Relaxed structures: La2PdAs2

Biaxial strain was applied to La2PdAs2 in the (0001) plane. Positive strain is tensile. Indices refer to the conventional cell of the ordered crystal (P63/mmc). The atoms and the rest of the lattice relaxed, so that the only stress is the imposed one.

La2PdAs2 (P63/mmc), relaxed in PBEsol (VASP):
{"group": "P6_3/mmc", "cell": {"a": 4.355, "c": 14.912}, "sites": [["As", "2a", 0, 0, 0], ["As", "2c", "1/3", "2/3", 0.25], ["La", "4f", "1/3", "2/3", 0.6179], ["Pd", "2b", 0, 0, 0.25]]}

La2PdAs2 (P63/mmc), +1% biaxial strain in the (0001) plane, relaxed in r2SCAN (VASP):
{"group": "P6_3/mmc", "cell": {"a": 4.443, "c": 15.023}, "sites": [["As", "2a", 0, 0, 0], ["As", "2c", "1/3", "2/3", 0.25], ["La", "4f", "1/3", "2/3", 0.6182], ["Pd", "2b", 0, 0, 0.25]]}

La2PdAs2 (P63/mmc), +1% biaxial strain in the (0001) plane, relaxed in PBEsol (VASP):
{"group": "P6_3/mmc", "cell": {"a": 4.398, "c": 14.764}, "sites": [["As", "2a", 0, 0, 0], ["As", "2c", "1/3", "2/3", 0.25], ["La", "4f", "1/3", "2/3", 0.618], ["Pd", "2b", 0, 0, 0.25]]}

La2PdAs2 (P63/mmc), +2% biaxial strain in the (0001) plane, relaxed in r2SCAN (VASP):
{"group": "P6_3/mmc", "cell": {"a": 4.487, "c": 14.896}, "sites": [["As", "2a", 0, 0, 0], ["As", "2c", "1/3", "2/3", 0.25], ["La", "4f", "1/3", "2/3", 0.6182], ["Pd", "2b", 0, 0, 0.25]]}

La2PdAs2 (P63/mmc), +2% biaxial strain in the (0001) plane, relaxed in PBEsol (VASP):
{"group": "P6_3/mmc", "cell": {"a": 4.442, "c": 14.615}, "sites": [["As", "2a", 0, 0, 0], ["As", "2c", "1/3", "2/3", 0.25], ["La", "4f", "1/3", "2/3", 0.618], ["Pd", "2b", 0, 0, 0.25]]}

La2PdAs2 (P63/mmc), +3% biaxial strain in the (0001) plane, relaxed in r2SCAN (VASP):
{"group": "P6_3/mmc", "cell": {"a": 4.531, "c": 14.773}, "sites": [["As", "2a", 0, 0, 0], ["As", "2c", "1/3", "2/3", 0.25], ["La", "4f", "1/3", "2/3", 0.6182], ["Pd", "2b", 0, 0, 0.25]]}

La2PdAs2 (P63/mmc), +3% biaxial strain in the (0001) plane, relaxed in PBEsol (VASP):
{"group": "P6_3/mmc", "cell": {"a": 4.485, "c": 14.469}, "sites": [["As", "2a", 0, 0, 0], ["As", "2c", "1/3", "2/3", 0.25], ["La", "4f", "1/3", "2/3", 0.618], ["Pd", "2b", 0, 0, 0.25]]}

La2PdAs2 (P63/mmc), +3% biaxial strain in the (0001) plane, other dimensions held, relaxed in r2SCAN (VASP):
{"group": "P6_3/mmc", "cell": {"a": 4.531, "c": 15.153}, "sites": [["As", "2a", 0, 0, 0], ["As", "2c", "1/3", "2/3", 0.25], ["La", "4f", "1/3", "2/3", 0.6186], ["Pd", "2b", 0, 0, 0.25]]}

La2PdAs2 (P63/mmc), +3% biaxial strain in the (0001) plane, other dimensions held, relaxed in PBEsol (VASP):
{"group": "P6_3/mmc", "cell": {"a": 4.485, "c": 14.912}, "sites": [["As", "2a", 0, 0, 0], ["As", "2c", "1/3", "2/3", 0.25], ["La", "4f", "1/3", "2/3", 0.6184], ["Pd", "2b", 0, 0, 0.25]]}
